Relaxed surfaces of Sn8Nb7TaMn16 (F-43m)

Miller indices refer to the conventional cell with roughly a = 12.8 Å. A slab's termination, or an adsorbate's site, needn't be the most stable one. Unless it was free, the lattice is the bulk crystal's, which may come from another functional.

A (110) slab (48 Mn, 21 Nb, 24 Sn and 3 Ta atoms, net moment 135.9 μB), relaxed in r2SCAN with the first 32 atoms held:
96
Lattice="9.1374 0 0 0 12.9222 0 0 0 26.4407" pbc="T T F"
Mn 4.569 8.161 12.019
Mn 4.569 11.229 12.028
Mn 4.569 1.627 12.121
Nb 2.317 3.231 12.105
Nb 6.821 3.231 12.105
Mn 4.569 4.828 12.113
Sn 2.217 6.461 12.071
Sn 6.92 6.461 12.071
Sn 2.351 0 12.205
Sn 6.786 0 12.205
Mn 0 4.768 12.248
Mn 0 8.088 12.154
Nb 2.252 9.692 12.17
Nb 6.885 9.692 12.17
Mn 0 11.289 12.163
Mn 0 1.699 12.257
Nb 4.569 0 14.422
Mn 2.174 1.693 14.422
Mn 6.963 1.693 14.422
Sn 4.569 3.136 14.422
Ta 0 3.231 14.422
Mn 2.165 4.762 14.422
Mn 6.972 4.762 14.422
Nb 0 6.507 14.422
Sn 4.569 6.461 14.422
Mn 2.259 8.094 14.422
Mn 6.878 8.094 14.422
Sn 0 9.692 14.422
Sn 4.569 9.786 14.422
Mn 2.268 11.295 14.422
Mn 6.869 11.295 14.422
Nb 0 12.876 14.422
Sn 2.379 12.918 7.356
Sn 6.758 12.918 7.356
Mn 4.569 1.725 7.537
Mn 4.569 4.736 7.497
Mn 0 4.761 7.549
Sn 2.29 6.482 7.53
Sn 6.848 6.482 7.53
Mn 0 8.157 7.521
Mn 0 11.305 7.514
Mn 0 1.655 7.559
Nb 2.249 9.731 7.65
Nb 6.888 9.731 7.65
Nb 2.271 3.215 7.685
Nb 6.867 3.215 7.685
Mn 4.569 8.255 7.712
Mn 4.569 11.174 7.718
Mn 2.302 1.633 9.813
Mn 6.835 1.633 9.813
Mn 2.292 4.836 9.807
Mn 6.846 4.836 9.807
Nb 0 6.466 9.823
Mn 2.39 8.164 9.824
Mn 6.747 8.164 9.824
Mn 2.402 11.229 9.844
Mn 6.735 11.229 9.844
Nb 4.569 0.054 9.858
Sn 4.569 3.239 9.889
Sn 0 3.318 9.928
Nb 4.569 6.413 9.853
Sn 0 9.601 9.894
Ta 4.569 9.703 9.898
Sn 0 12.9 9.869
Sn 2.343 0.003 16.596
Sn 6.794 0.003 16.596
Mn 0 4.808 16.57
Mn 4.569 1.632 16.723
Mn 0 1.656 16.655
Sn 2.253 6.452 16.704
Sn 6.884 6.452 16.704
Mn 0 8.043 16.667
Nb 2.248 9.695 16.67
Nb 6.889 9.695 16.67
Nb 2.313 3.231 16.771
Nb 6.825 3.231 16.771
Mn 4.569 4.781 16.784
Mn 0 11.353 16.758
Mn 4.569 8.227 16.933
Mn 4.569 11.195 16.881
Nb 4.569 0.052 18.848
Nb 0 6.501 18.844
Nb 4.569 6.424 18.89
Mn 2.341 11.308 18.94
Mn 6.796 11.308 18.94
Mn 2.202 1.493 19.014
Mn 6.936 1.493 19.014
Sn 0 3.378 18.967
Mn 2.406 8.084 18.963
Mn 6.732 8.084 18.963
Sn 0 9.559 18.968
Ta 4.569 9.725 18.992
Sn 4.569 3.18 19.122
Mn 2.292 4.969 19.069
Mn 6.846 4.969 19.069
Sn 0 12.815 19.498

A (100) slab (32 Mn, 14 Nb, 16 Sn and 2 Ta atoms, net moment 90.8 μB), relaxed in r2SCAN with the first 32 atoms held:
64
Lattice="9.1374 0 0 0 9.1374 0 0 0 26.2411" pbc="T T F"
Mn 0 2.403 10.585
Mn 2.174 4.569 10.591
Mn 6.963 4.569 10.591
Mn 0 6.734 10.585
Mn 2.309 0 10.651
Mn 6.828 0 10.651
Mn 4.569 2.268 10.657
Mn 4.569 6.869 10.657
Nb 4.569 0 12.238
Sn 0 0 12.284
Sn 2.351 2.351 12.284
Sn 6.786 2.351 12.284
Nb 0 4.569 12.33
Nb 4.569 4.569 12.284
Sn 2.351 6.786 12.284
Sn 6.786 6.786 12.284
Mn 0 2.309 13.917
Mn 2.268 4.569 13.911
Mn 6.869 4.569 13.911
Mn 0 6.828 13.917
Mn 2.403 0 13.984
Mn 6.734 0 13.984
Mn 4.569 2.174 13.977
Mn 4.569 6.963 13.977
Sn 4.569 4.569 15.42
Ta 4.569 0 15.515
Nb 2.252 2.317 15.515
Nb 6.885 2.317 15.515
Sn 0 4.569 15.515
Nb 2.252 6.821 15.515
Nb 6.885 6.821 15.515
Sn 0 0 15.61
Mn 2.338 0 7.395
Mn 6.799 0 7.395
Mn 4.569 2.277 7.441
Mn 4.569 6.861 7.441
Mn 0 2.43 7.459
Mn 2.186 4.569 7.51
Mn 6.951 4.569 7.51
Mn 0 6.707 7.459
Sn 0 0 8.903
Sn 4.569 0 9.041
Ta 0 4.569 9.035
Nb 2.322 2.237 9.067
Nb 6.816 2.237 9.067
Sn 4.569 4.569 9.069
Nb 2.322 6.9 9.067
Nb 6.816 6.9 9.067
Mn 2.42 0 17.067
Mn 6.717 0 17.067
Mn 4.569 2.159 17.074
Mn 4.569 6.978 17.074
Mn 0 2.32 17.155
Mn 2.264 4.569 17.183
Mn 6.873 4.569 17.183
Mn 0 6.818 17.155
Nb 0 0 18.598
Nb 0 4.569 18.624
Nb 4.569 0 18.687
Sn 2.247 2.203 18.745
Sn 6.89 2.203 18.745
Sn 2.247 6.935 18.745
Sn 6.89 6.935 18.745
Sn 4.569 4.569 19.097

A (111) slab (32 Mn, 14 Nb, 16 Sn and 2 Ta atoms, net moment 90 μB), relaxed in r2SCAN with the first 28 atoms held:
64
Lattice="9.1374 0 0 -4.5687 7.9132 0 0 0 29.8213" pbc="T T F"
Nb 0 0 12.123
Nb -2.252 3.975 12.15
Nb 2.252 3.975 12.15
Nb 0 7.876 12.15
Mn 4.569 2.638 12.91
Mn 0 2.657 13.062
Mn -2.268 6.585 13.062
Mn 2.268 6.585 13.062
Sn 2.217 1.28 13.933
Sn 6.92 1.28 13.933
Sn 4.569 5.353 13.933
Sn 0 5.275 13.988
Mn -2.259 3.971 14.911
Mn 2.259 3.971 14.911
Mn 0 7.884 14.911
Mn 0 0 15.056
Nb 0 2.675 15.827
Nb -2.252 6.576 15.827
Nb 2.252 6.576 15.827
Sn 4.569 2.638 15.853
Mn 2.165 1.25 16.835
Mn 6.972 1.25 16.835
Mn 0 5.275 16.766
Mn 4.569 5.413 16.835
Ta 0 0 17.719
Sn -2.217 3.995 17.773
Sn 2.217 3.995 17.773
Sn 0 7.836 17.773
Mn 0 2.763 7.598
Mn 4.569 2.626 7.772
Sn 0 5.504 8.189
Nb 2.173 1.288 8.516
Nb 6.965 1.288 8.516
Nb 4.569 5.329 8.553
Mn 2.393 3.843 9.31
Mn 6.744 3.843 9.31
Mn 0 0.038 9.447
Mn 4.569 0.148 9.362
Ta 4.569 2.626 10.312
Sn -2.313 6.583 10.261
Sn 2.313 6.583 10.261
Sn 0 2.624 10.398
Mn 2.386 1.346 11.107
Mn 6.751 1.346 11.107
Mn 4.569 5.146 11.109
Mn 0 5.293 11.185
Mn 0 2.517 18.579
Mn -2.403 6.65 18.558
Mn 2.403 6.65 18.558
Mn 4.569 2.667 18.665
Nb 2.332 1.343 19.584
Nb 6.805 1.343 19.584
Nb 0 5.267 19.643
Nb 4.569 5.219 19.657
Mn 4.569 7.908 20.371
Mn -2.279 3.954 20.557
Mn 2.279 3.954 20.557
Mn 0 7.903 20.564
Sn -2.292 6.55 21.347
Sn 2.292 6.55 21.347
Sn 0 2.687 21.403
Sn 4.569 2.696 21.491
Mn 2.274 1.261 22.234
Mn 6.863 1.261 22.234

A (311) slab (48 Mn, 21 Nb, 24 Sn and 3 Ta atoms, net moment 135.1 μB), relaxed in r2SCAN with the first 40 atoms held:
96
Lattice="9.1374 0 0 -4.5687 15.1526 0 0 0 27.9642" pbc="T T F"
Mn -2.174 13.12 11.804
Mn 2.174 13.12 11.804
Mn 0 5.48 11.88
Mn 4.569 5.576 11.992
Sn 4.569 2.795 12.276
Sn 0 2.755 12.362
Sn -2.351 10.392 12.39
Sn 2.351 10.392 12.39
Mn 0 15.081 12.722
Mn 0 0.02 12.845
Mn 2.403 7.54 12.925
Mn 6.734 7.54 12.925
Nb 2.252 4.792 13.322
Nb 6.885 4.792 13.322
Nb 4.569 12.398 13.336
Nb 0 12.378 13.377
Mn 2.259 2.074 13.807
Mn 6.878 2.074 13.807
Mn 4.569 9.51 13.846
Mn 0 9.658 13.849
Ta 4.569 6.888 14.31
Sn -2.351 14.403 14.281
Sn 2.351 14.403 14.281
Sn 0 6.847 14.396
Mn 0 4.123 14.779
Mn 4.569 4.276 14.771
Mn -2.268 11.704 14.807
Mn 2.268 11.704 14.807
Nb 0 1.397 15.242
Sn 4.569 1.378 15.284
Nb -2.252 8.983 15.298
Nb 2.252 8.983 15.298
Mn 2.394 6.232 15.7
Mn 6.743 6.232 15.7
Mn 0 13.745 15.776
Mn 4.569 13.841 15.888
Sn 4.569 11.061 16.172
Sn 2.217 3.504 16.286
Sn 6.92 3.504 16.286
Sn 0 11.02 16.258
Sn 0 0.124 7.468
Nb 4.569 0.239 7.75
Mn 4.569 12.551 7.968
Mn 0 12.568 8.193
Sn 2.339 2.137 8.488
Sn 6.798 2.137 8.488
Sn 4.569 9.79 8.452
Mn 4.569 6.987 9.008
Mn -2.139 14.42 9.008
Mn 2.139 14.42 9.008
Nb 4.569 4.059 9.524
Nb -2.398 11.747 9.517
Nb 2.398 11.747 9.517
Nb 0 4.089 9.573
Mn 0 1.495 9.94
Mn -2.297 8.995 9.87
Mn 2.297 8.995 9.87
Mn 4.569 1.187 10.001
Sn 2.312 6.086 10.311
Sn 6.825 6.086 10.311
Ta 0 13.755 10.469
Sn 4.569 13.84 10.496
Mn 0 11.023 10.673
Mn 2.244 3.422 10.895
Mn 6.894 3.422 10.895
Mn 4.569 11.11 10.956
Sn 0 8.227 11.239
Nb 4.569 8.315 11.346
Nb 2.248 0.717 11.426
Nb 6.889 0.717 11.426
Mn 4.569 8.237 16.605
Mn 2.19 0.67 16.798
Mn 6.947 0.67 16.798
Mn 0 8.282 16.825
Nb -2.246 13.062 17.162
Nb 2.246 13.062 17.162
Nb 0 5.513 17.286
Nb 4.569 5.538 17.265
Mn 0 2.554 17.683
Mn -2.282 10.376 17.785
Mn 2.282 10.376 17.785
Mn 4.569 2.957 17.902
Ta 4.569 15.094 18.132
Sn 2.315 7.534 18.152
Sn 6.822 7.534 18.152
Sn 4.569 0.095 18.466
Mn 0 12.455 18.638
Mn 4.569 12.472 18.624
Mn 2.327 4.799 18.758
Mn 6.811 4.799 18.758
Nb 2.239 2.034 19.074
Nb 6.898 2.034 19.074
Mn -2.458 14.374 19.557
Mn 2.458 14.374 19.557
Sn 0 3.945 20.06
Mn 0 1.149 20.429
